Relaxed structures from a DFT study of interstitial F in amorphous In2O3

They can include metastable forms and reference structures, such as a clean host or a free molecule. Learned potentials proposed many of the starting structures, and made any amorphous part.

A periodic cell (FIn72O108, charge -1), relaxed in r2SCAN:
181
Lattice="13.5936 0 0 0 13.5936 0 0 0 13.5936" pbc="T T T"
O 3.43 11.548 0.136
In 10.712 8.925 0.19
O 0.1 12.377 0.217
O 3.668 2.843 0.253
In 7.128 10.205 0.441
O 8.315 11.822 0.441
In 11.651 13.004 0.351
O 12.752 4.707 0.687
O 1.13 6.75 0.7
In 5.673 7.254 0.723
O 3.951 8.446 0.87
O 9.679 0.325 0.983
O 12.069 1.502 0.952
In 7.965 4.775 0.956
O 5.631 0.543 1.131
O 11.837 7.232 1.105
In 4.682 4.399 1.253
O 13.515 9.692 1.461
In 2.351 9.84 1.502
O 2.525 0.192 1.584
In 0.458 0.947 1.619
In 1.122 4.773 1.632
In 10.937 5.379 1.578
O 6.985 8.563 1.745
In 4.356 12.477 1.802
O 1.321 2.807 1.885
In 10.179 2.074 2.014
O 8.246 2.921 2.076
O 6.239 5.64 2.053
O 9.137 6.286 2.103
O 10.262 9.567 2.123
O 5.967 11.021 2.133
O 3.078 5.269 2.247
In 9.198 12.197 2.247
In 13.56 7.674 2.3
In 3.217 1.997 2.403
O 11.328 12.215 2.445
In 6.676 1.655 2.6
O 5.038 2.91 2.876
O 11.038 3.785 2.908
In 8.871 8.178 2.92
In 12.136 10.284 2.941
O 3.168 11.03 2.952
O 1.829 8.453 3.143
O 7.943 0.088 3.322
O 0.539 5.886 3.365
In 5.681 9.2 3.402
O 13.499 0.776 3.547
O 8.404 10.947 3.744
In 2.809 6.659 3.796
O 4.823 13.229 3.769
O 4.705 7.42 3.889
In 6.596 12.124 3.962
O 10.552 1.281 4.101
In 6.352 6.061 4.09
O 12.69 8.498 4.07
O 7.29 7.992 4.329
In 12.039 13.128 4.269
O 2.618 2.309 4.367
O 13.217 11.248 4.517
In 11.366 3.103 4.804
O 9.907 8.548 4.828
O 5.443 10.577 4.939
In 3.572 11.821 4.88
In 0.988 9.211 4.964
O 8.18 5.544 5.094
In 8.917 0.44 5.249
In 0.925 1.498 5.256
O 2.69 5.045 5.324
In 0.577 5.18 5.313
O 13.32 3.314 5.38
O 5.628 4.585 5.376
O 7.45 1.969 5.53
In 4.037 3.268 5.489
In 9.418 10.53 5.532
O 10.391 12.411 5.514
O 2.075 13.215 5.534
O 1.824 7.386 5.901
In 11.605 8.087 5.977
O 2.227 10.511 6.017
O 7.252 12.66 5.986
O 12.902 0.144 6.118
In 8.476 7.387 6.113
In 7.478 3.958 6.161
O 4.564 1.486 6.438
In 0.616 11.934 6.402
O 10.422 3.764 6.498
O 12.859 6.287 6.477
O 13.213 9.265 6.704
O 7.935 9.522 6.715
In 6.348 0.75 6.936
In 6.248 10.891 6.931
O 4.453 12.125 7.009
In 3.171 5.887 7.217
O 10.303 6.933 7.178
In 3.08 0.268 7.319
O 9.386 0.655 7.313
O 1.551 1.782 7.295
O 10.543 9.984 7.289
In 11.357 13.286 7.481
O 3.921 3.999 7.559
In 11.496 5.215 7.72
In 0.613 7.703 7.709
O 7.427 6.747 7.809
O 5.104 9.443 7.891
In 3.298 10.521 8.11
O 12.913 11.85 8.065
In 9.783 2.612 8.184
O 7.769 3.576 8.19
O 1.997 12.241 8.342
O 11.703 1.636 8.428
In 8.883 9.754 8.617
In 0.18 2.227 8.729
O 1.587 6.12 8.691
O 4.174 6.831 8.706
In 12.177 10.018 8.67
O 7.499 11.445 8.674
O 13.102 4.204 8.773
O 1.882 9.116 8.786
O 6.8 0.773 8.945
In 5.958 7.812 8.863
O 12.581 7.993 9.043
O 3.859 0.901 9.144
O 10.184 4.519 9.225
In 8.562 13.233 9.207
In 3.86 2.946 9.26
In 8.225 5.463 9.267
O 10.594 12.602 9.36
In 0.55 12.364 9.875
O 9.285 1.548 10.011
In 2.644 7.584 9.95
O 7.415 9.037 9.983
O 10.434 9.597 10.063
O 13.475 0.708 10.201
O 1.978 3.185 10.157
O 4.416 11.04 10.154
In 7.29 2.363 10.294
In 0.62 4.976 10.366
O 6.582 6.46 10.423
In 11.356 1.034 10.505
In 3.898 13.054 10.545
In 11.322 7.629 10.599
In 6.591 10.974 10.632
O 5.301 3.226 10.797
O 9.495 6.659 10.8
O 12.847 10.962 10.776
O 8.054 4.196 11.032
O 8.466 12.037 11.126
In 10.63 11.398 11.202
O 12.146 5.725 11.268
O 2.104 12.119 11.293
In 10.222 4.515 11.46
O 1.375 6.7 11.457
O 3.839 8.253 11.456
F 5.782 12.796 11.545
O 11.501 2.828 11.58
In 7.896 7.743 11.651
In 6.066 4.988 11.858
O 3.576 0.849 12.119
In 3.754 10.22 12.117
O 10.713 13.383 12.086
O 7.265 1.349 12.162
In 2.296 2.627 12.24
O 12.254 8.418 12.347
O 0.846 4.153 12.388
O 5.945 9.958 12.38
In 13.438 10.336 12.84
In 8.543 13.467 12.753
In 13.163 6.48 12.925
In 5.383 1.729 13.002
In 2.779 7.284 13.047
O 8.795 9.032 12.999
O 1.785 9.479 13.033
O 0.822 1.363 13.057
In 12.847 2.919 13.113
O 7.197 6.401 13.128
In 2.026 13.112 13.138
O 4.419 5.858 13.162
O 11.327 10.916 13.191
O 6.302 3.702 13.573
O 9.848 4.486 13.571

A periodic cell (FIn72O108, charge -1), relaxed in HSE06:
181
Lattice="13.5936 0 0 0 13.5936 0 0 0 13.5936" pbc="T T T"
O 3.443 11.583 0.108
O 3.677 2.862 0.235
In 10.726 8.926 0.189
O 0.09 12.377 0.21
In 11.654 12.998 0.357
In 7.146 10.201 0.461
O 8.309 11.83 0.468
O 12.771 4.683 0.696
O 1.134 6.733 0.684
In 5.674 7.252 0.734
O 3.952 8.447 0.834
In 7.973 4.786 0.938
O 9.685 0.326 0.99
O 12.078 1.497 0.954
O 5.63 0.523 1.11
O 11.851 7.202 1.095
In 4.685 4.402 1.243
O 13.499 9.679 1.467
In 2.346 9.816 1.507
O 2.523 0.212 1.582
In 0.466 0.982 1.632
In 10.947 5.36 1.562
In 1.133 4.775 1.65
O 6.991 8.558 1.749
In 4.347 12.46 1.797
O 1.356 2.818 1.917
In 10.196 2.063 2.022
O 8.273 2.919 2.027
O 6.243 5.639 2.053
O 9.154 6.254 2.119
O 10.28 9.51 2.132
O 5.964 11.008 2.15
O 3.089 5.282 2.253
In 13.565 7.664 2.281
In 9.181 12.236 2.266
In 3.236 1.99 2.42
O 11.306 12.201 2.447
In 6.704 1.662 2.504
O 5.064 2.886 2.806
O 11.037 3.776 2.905
In 8.888 8.137 2.918
In 12.129 10.275 2.934
O 3.124 11.041 2.925
O 1.827 8.436 3.141
O 7.913 0.114 3.331
O 0.549 5.886 3.365
In 5.734 9.197 3.428
O 13.5 0.751 3.547
In 2.823 6.661 3.807
O 8.401 10.997 3.763
O 4.784 13.188 3.761
O 4.718 7.426 3.884
O 12.695 8.476 4.047
In 6.573 12.141 3.972
O 10.546 1.28 4.1
In 6.343 6.054 4.088
O 7.311 7.978 4.322
In 12.029 13.115 4.268
O 2.647 2.297 4.388
O 13.167 11.237 4.521
In 11.384 3.088 4.792
O 9.906 8.559 4.836
O 5.439 10.575 4.94
In 3.543 11.794 4.866
In 0.972 9.18 4.963
O 8.14 5.561 5.125
In 0.937 1.477 5.243
In 8.909 0.439 5.255
O 13.34 3.299 5.334
O 5.614 4.553 5.347
In 0.587 5.162 5.298
O 2.689 5.055 5.354
In 9.411 10.532 5.538
O 10.372 12.42 5.507
O 2.068 13.201 5.541
O 7.486 1.982 5.582
In 4.015 3.261 5.553
O 1.814 7.389 5.901
In 11.621 8.015 5.909
O 2.179 10.504 5.989
O 7.209 12.686 5.994
O 12.887 0.128 6.113
In 8.481 7.402 6.123
In 7.452 3.967 6.161
In 0.598 11.932 6.391
O 4.567 1.477 6.477
O 10.477 3.739 6.495
O 12.879 6.246 6.475
O 13.165 9.217 6.681
O 7.918 9.543 6.718
In 6.228 10.902 6.935
In 6.371 0.788 6.954
O 4.403 12.08 7.001
O 10.329 6.901 7.113
In 3.156 5.876 7.25
In 3.074 0.244 7.324
O 9.384 0.645 7.316
O 1.533 1.754 7.288
O 10.482 10.044 7.319
In 11.344 13.283 7.479
O 3.915 3.996 7.594
In 11.508 5.191 7.711
In 0.6 7.702 7.708
O 7.467 6.797 7.843
O 5.11 9.468 7.936
O 12.893 11.829 8.049
In 3.285 10.519 8.119
In 9.768 2.612 8.168
O 7.794 3.619 8.168
O 1.969 12.223 8.336
O 11.68 1.635 8.416
In 8.85 9.787 8.633
In 12.134 10.007 8.63
In 0.143 2.208 8.687
O 1.582 6.132 8.692
O 4.174 6.855 8.694
O 7.474 11.467 8.689
O 13.121 4.187 8.786
O 1.892 9.095 8.762
O 6.832 0.821 8.946
In 5.963 7.819 8.874
O 12.579 8.014 9.047
O 3.846 0.876 9.147
O 10.195 4.525 9.212
In 8.559 13.242 9.218
In 3.89 2.915 9.281
In 8.239 5.47 9.267
O 10.592 12.634 9.371
In 2.645 7.59 9.947
In 0.521 12.371 9.863
O 9.288 1.561 10.002
O 7.406 9.054 10.007
O 10.427 9.612 10.061
O 13.448 0.716 10.166
O 2.046 3.212 10.19
O 4.386 11.042 10.209
In 7.317 2.363 10.342
In 0.653 4.955 10.363
O 6.596 6.464 10.426
In 11.341 1.042 10.502
In 11.338 7.649 10.609
In 6.577 10.988 10.64
In 3.864 13.053 10.568
O 5.341 3.234 10.785
O 9.512 6.678 10.782
O 12.843 10.976 10.785
O 8.076 4.208 11.024
O 8.474 12.044 11.128
In 10.652 11.41 11.192
O 12.149 5.741 11.269
O 2.052 12.197 11.287
In 10.241 4.53 11.444
O 1.4 6.68 11.45
O 3.817 8.256 11.461
F 5.798 12.842 11.466
O 11.482 2.824 11.594
In 7.922 7.74 11.649
In 6.081 4.997 11.857
O 3.582 0.863 12.125
O 10.719 13.385 12.094
O 7.279 1.344 12.198
In 3.789 10.199 12.164
In 2.298 2.634 12.251
O 0.821 4.135 12.362
O 12.26 8.414 12.358
O 5.961 10.003 12.405
In 13.438 10.351 12.84
In 8.556 13.451 12.758
In 13.166 6.461 12.923
In 5.377 1.728 13.001
In 2.785 7.267 13.04
O 8.804 9.008 13.02
O 0.827 1.381 13.078
In 12.842 2.912 13.102
O 7.191 6.417 13.125
O 1.782 9.506 13.055
In 2.014 13.122 13.149
O 4.432 5.864 13.167
O 11.327 10.914 13.185
O 9.848 4.54 13.543
O 6.309 3.716 13.563
